Relaxed structures: Fm-3m Ag(100) on C2/c Bi2Se3O10(110)

15 cells of Ag(100) on 2 of Bi2Se3O10(110), with [011] along [1-10]; the film is strained by +4.4% and +0.4% in the plane and −3.3% along its normal. The learned potential PET-MAD placed the film on the substrate, for up to three pairs of terminations. DFT then relaxed up to 6 Å on each side of the interface, with the rest of the substrate held and the rest of the film rigid, and the same atoms of each slab alone.

The interface (Ag90Bi24O120Se36), relaxed in r2SCAN+rVV10:
270
Lattice="-3.0391 8.1587 0 -13.0181 -8.1587 0 0 0 44.8" pbc="T T F"
O -6.872 -4.189 6.652
O -1.882 3.969 6.652
Se -13.963 -2.821 7.075
Se -5.934 -2.821 7.075
O -12.4 -3.33 7.271
O -7.41 4.829 7.271
O -9.741 -3.437 7.93
O -4.752 4.721 7.93
Se -10.064 -1.758 8.084
Se -5.075 6.401 8.084
O -14.143 -0.119 8.425
O -6.114 -0.119 8.425
O -11.517 0.771 8.424
O -3.488 0.771 8.424
Bi -8.004 -4.725 8.528
O -8.553 -1.164 8.517
Bi -3.015 3.434 8.528
O -3.563 6.995 8.517
O -14.424 -2.965 8.812
O -6.395 -2.965 8.812
O -10.35 -5.757 9.157
Se -12.982 0.798 9.15
Se -4.953 0.798 9.15
O -8.94 2.332 9.209
O -0.912 2.332 9.209
O -5.36 2.402 9.157
O -10.957 -1.88 9.57
O -5.968 6.279 9.57
Bi -11.898 -3.909 9.726
Bi -6.909 4.25 9.726
Bi -15.187 -1.369 10.241
Bi -7.158 -1.369 10.241
O -8.279 -3.397 10.53
O -3.29 4.762 10.53
O -13.032 0.241 10.711
O -5.004 0.241 10.711
Se -9.056 1.764 10.764
Se -1.027 1.764 10.764
O -8.899 0.129 10.889
O -0.87 0.129 10.889
O -13.074 -2.701 11.313
O -5.045 -2.701 11.313
O -10.578 2.006 11.347
O -2.549 2.007 11.347
O -12.856 -5.631 11.586
O -10.607 -3.99 11.634
O -7.866 2.527 11.586
O -5.617 4.169 11.634
Se -9.011 -3.726 12.072
Se -4.022 4.433 12.072
Bi -11.219 -0.469 12.152
Bi -3.19 -0.469 12.152
O -9.111 -2.052 12.591
O -4.122 6.107 12.591
Se -13.051 -3.212 12.989
O -14.834 -0.143 12.998
O -6.806 -0.143 12.998
Se -8.062 4.947 12.989
O -14.71 -2.988 13.305
O -6.681 -2.988 13.305
O -12.415 1.033 13.313
O -4.387 1.033 13.313
Se -11.035 -6.902 13.629
O -12.29 -1.812 13.62
O -4.262 -1.812 13.62
Se -6.045 1.257 13.629
O -9.985 0.097 14.027
O -1.956 0.097 14.027
Bi -7.921 -1.498 14.444
Bi -2.931 6.66 14.444
Se -10.06 1.76 14.615
Se -2.031 1.76 14.615
O -13.39 -6.274 14.982
O -8.666 -3.925 14.957
O -8.401 1.884 14.982
O -3.677 4.234 14.957
O -11.405 -4.386 15.192
O -6.415 3.772 15.192
O -13.999 0.757 15.321
O -5.971 0.757 15.321
Se -10.036 -3.751 15.867
O -14.136 -2.189 15.91
O -6.107 -2.188 15.91
Se -5.046 4.408 15.867
O -10.121 -2.109 16.066
O -10.82 1.45 16.119
O -2.792 1.45 16.119
O -5.132 6.05 16.066
Bi -11.935 -0.517 16.367
Bi -3.906 -0.517 16.367
Bi -12.151 -6.226 16.857
Bi -7.161 1.933 16.857
O -8.276 -0.033 17.105
O -0.247 -0.033 17.105
O -13.964 -4.634 17.158
O -8.975 3.525 17.158
O -9.95 -4.554 17.314
O -4.961 3.605 17.314
Se -14.05 -2.991 17.357
Se -6.021 -2.991 17.357
O -13.126 0.659 17.903
O -5.097 0.659 17.903
O -12.681 -2.356 18.032
O -4.652 -2.356 18.032
O -10.695 -0.468 18.242
O -2.667 -0.468 18.242
O -7.391 -2.817 18.267
O -2.401 5.341 18.267
Se -9.037 -0.344 18.609
Se -1.008 -0.344 18.609
Bi -11.175 2.915 18.78
Bi -3.147 2.915 18.78
O -9.111 1.319 19.197
O -1.083 1.319 19.197
O -11.795 -4.931 19.604
Se -13.051 0.159 19.596
Se -5.022 0.159 19.596
O -6.806 3.228 19.604
O -9.376 -3.755 19.92
O -14.71 0.384 19.911
O -6.681 0.384 19.911
O -4.387 4.404 19.92
Se -11.035 -3.531 20.235
O -12.29 1.56 20.227
O -4.262 1.56 20.227
Se -6.045 4.628 20.235
O -9.985 3.468 20.634
O -1.956 3.468 20.634
Bi -12.876 -6.29 21.078
Bi -7.909 1.855 21.069
Se -1.977 5.152 21.136
Se -7.091 -3.01 21.21
O -13.373 -2.882 21.564
O -5.475 -2.748 21.633
O -3.638 7.688 21.701
O -10.992 -4.076 21.893
O -11.151 -1.123 21.884
O -3.305 -0.912 21.876
O -8.472 -0.525 21.853
O -6.036 4.12 21.903
O -11.133 -6.962 22.569
Se -1.964 -0.32 22.617
O -6.049 1.146 22.622
O -10.078 1.282 22.601
O -2.83 4.891 22.62
O -7.873 -3.361 22.679
Se -9.902 -0.366 22.665
Bi -8.878 -5.371 22.876
O -2.072 1.313 22.866
Bi -3.973 2.755 22.917
Bi -12.044 -2.879 23.445
Bi -7.182 5.383 23.477
O -13.214 -4.813 23.663
O -13.967 -1.258 23.679
O -8.377 3.542 23.864
O -1.847 -1.13 24.048
Se -14.072 0.377 24.011
O -5.789 -1.096 24.23
O -9.929 -0.946 24.198
Se -5.965 0.548 24.176
O -10.298 -4.332 24.309
O -5.089 4.175 24.292
O -12.651 0.918 24.624
O -4.559 1.277 24.692
O -2.655 3.339 24.713
O -10.798 2.887 24.804
Bi -2.85 5.763 24.798
O -12.346 -7.655 24.968
O -7.266 0.894 25.081
Se -13.987 -4.993 25.171
Se -9.208 3.155 25.316
O -13.928 -3.342 25.681
Bi -7.941 -1.877 25.686
Se -10.143 -4.731 26.008
Se -5.378 3.935 26.043
O -6.398 -3.48 26.088
O -6.721 4.926 26.072
O -11.759 -4.706 26.429
O -9.641 -3.135 26.51
O -4.107 4.98 26.593
Ag -13.248 -3.131 28.306
Ag -12.247 -5.936 28.41
Ag -7.575 -0.941 28.358
Ag -14.234 -0.445 28.378
Ag -4.798 0.104 28.438
Ag -2.016 1.182 28.422
Ag -8.633 1.719 28.445
Ag -6.873 5.55 28.421
Ag -4.001 6.701 28.42
Ag -6.595 -3.711 28.483
Ag -10.433 -2.016 28.458
Ag -11.428 0.659 28.462
Ag -2.963 3.856 28.467
Ag -5.861 2.745 28.552
Ag -9.32 -4.83 28.68
Ag -14.09 -5.047 30.349
Ag -15.114 -2.345 30.339
Ag -12.349 -1.281 30.338
Ag -13.101 -7.783 30.35
Ag -11.368 -3.968 30.364
Ag -8.475 -2.842 30.421
Ag -5.695 -1.794 30.383
Ag -2.895 -0.735 30.358
Ag -9.505 -0.182 30.39
Ag -6.735 0.876 30.416
Ag -13.392 1.424 30.395
Ag -3.886 1.999 30.391
Ag -10.456 2.539 30.443
Ag -7.726 3.651 30.403
Ag -4.913 4.74 30.365
Ag -9.413 -4.796 32.338
Ag -10.434 -2.08 32.349
Ag -11.444 0.633 32.348
Ag -1.985 1.188 32.347
Ag -2.996 3.916 32.34
Ag -4.011 6.633 32.336
Ag -12.224 -5.881 32.354
Ag -6.581 -3.697 32.379
Ag -13.23 -3.156 32.361
Ag -7.603 -0.987 32.376
Ag -14.236 -0.455 32.353
Ag -4.784 0.105 32.356
Ag -8.608 1.73 32.386
Ag -5.8 2.827 32.357
Ag -6.814 5.547 32.366
Ag -13.101 -7.784 34.324
Ag -14.114 -5.064 34.324
Ag -11.308 -3.976 34.324
Ag -8.502 -2.888 34.324
Ag -15.127 -2.344 34.324
Ag -5.696 -1.801 34.324
Ag -12.321 -1.257 34.324
Ag -2.89 -0.713 34.324
Ag -9.515 -0.169 34.324
Ag -6.709 0.919 34.324
Ag -13.334 1.463 34.324
Ag -3.903 2.007 34.324
Ag -10.528 2.551 34.324
Ag -7.722 3.639 34.324
Ag -4.916 4.726 34.324
Ag -12.208 -5.882 36.307
Ag -9.401 -4.794 36.307
Ag -6.595 -3.706 36.307
Ag -13.221 -3.162 36.307
Ag -10.414 -2.074 36.307
Ag -7.608 -0.987 36.307
Ag -14.234 -0.443 36.307
Ag -4.802 0.101 36.307
Ag -11.428 0.645 36.307
Ag -1.996 1.189 36.307
Ag -8.621 1.733 36.307
Ag -5.815 2.821 36.307
Ag -3.009 3.909 36.307
Ag -6.828 5.541 36.307
Ag -4.022 6.628 36.307
Ag -13.107 -7.784 38.24
Ag -14.12 -5.064 38.24
Ag -11.313 -3.976 38.24
Ag -8.507 -2.889 38.24
Ag -15.133 -2.345 38.24
Ag -5.701 -1.801 38.24
Ag -12.326 -1.257 38.24
Ag -2.895 -0.713 38.24
Ag -9.52 -0.169 38.24
Ag -6.714 0.919 38.24
Ag -13.339 1.463 38.24
Ag -3.908 2.007 38.24
Ag -10.533 2.55 38.24
Ag -7.727 3.638 38.24
Ag -4.921 4.726 38.24

The strained slab of Fm-3m Ag(100) alone (Ag90), relaxed in r2SCAN+rVV10:
90
Lattice="-3.0391 8.1587 0 -13.0181 -8.1587 0 0 0 23.04" pbc="T T F"
Ag -12.198 -5.808 6.619
Ag -9.392 -4.72 6.619
Ag -6.586 -3.632 6.619
Ag -13.211 -3.088 6.619
Ag -10.405 -2 6.619
Ag -7.599 -0.913 6.619
Ag -14.225 -0.369 6.619
Ag -4.793 0.175 6.619
Ag -11.418 0.719 6.619
Ag -1.986 1.263 6.619
Ag -8.612 1.807 6.619
Ag -5.806 2.895 6.619
Ag -3 3.983 6.619
Ag -6.819 5.614 6.619
Ag -4.013 6.702 6.619
Ag -13.093 -7.713 8.553
Ag -14.106 -4.993 8.553
Ag -11.299 -3.905 8.553
Ag -8.493 -2.817 8.553
Ag -15.119 -2.273 8.553
Ag -5.687 -1.73 8.553
Ag -12.313 -1.186 8.553
Ag -2.881 -0.642 8.553
Ag -9.506 -0.098 8.553
Ag -6.7 0.99 8.553
Ag -13.326 1.534 8.553
Ag -3.894 2.078 8.553
Ag -10.519 2.622 8.553
Ag -7.713 3.709 8.553
Ag -4.907 4.797 8.553
Ag -12.195 -5.81 10.535
Ag -9.389 -4.722 10.535
Ag -6.582 -3.634 10.535
Ag -13.208 -3.09 10.535
Ag -10.402 -2.002 10.535
Ag -7.595 -0.915 10.535
Ag -14.221 -0.371 10.535
Ag -4.789 0.173 10.535
Ag -11.415 0.717 10.535
Ag -1.983 1.261 10.535
Ag -8.608 1.805 10.535
Ag -5.802 2.893 10.535
Ag -2.996 3.981 10.535
Ag -6.815 5.612 10.535
Ag -4.009 6.7 10.535
Ag -13.09 -7.713 12.505
Ag -14.103 -4.994 12.505
Ag -11.297 -3.906 12.505
Ag -8.49 -2.818 12.505
Ag -15.116 -2.274 12.505
Ag -5.684 -1.73 12.505
Ag -12.31 -1.186 12.505
Ag -2.878 -0.642 12.505
Ag -9.503 -0.098 12.505
Ag -6.697 0.989 12.505
Ag -13.323 1.533 12.505
Ag -3.891 2.077 12.505
Ag -10.516 2.621 12.505
Ag -7.71 3.709 12.505
Ag -4.904 4.797 12.505
Ag -12.196 -5.811 14.488
Ag -9.39 -4.723 14.488
Ag -6.583 -3.636 14.488
Ag -13.209 -3.092 14.488
Ag -10.403 -2.004 14.488
Ag -7.596 -0.916 14.488
Ag -14.222 -0.372 14.488
Ag -4.79 0.172 14.488
Ag -11.416 0.716 14.488
Ag -1.984 1.259 14.488
Ag -8.61 1.803 14.488
Ag -5.803 2.891 14.488
Ag -2.997 3.979 14.488
Ag -6.816 5.611 14.488
Ag -4.01 6.699 14.488
Ag -13.095 -7.713 16.421
Ag -14.108 -4.994 16.421
Ag -11.302 -3.906 16.421
Ag -8.495 -2.818 16.421
Ag -15.121 -2.274 16.421
Ag -5.689 -1.73 16.421
Ag -12.315 -1.187 16.421
Ag -2.883 -0.642 16.421
Ag -9.508 -0.099 16.421
Ag -6.702 0.989 16.421
Ag -13.328 1.533 16.421
Ag -3.896 2.077 16.421
Ag -10.522 2.621 16.421
Ag -7.715 3.709 16.421
Ag -4.909 4.797 16.421
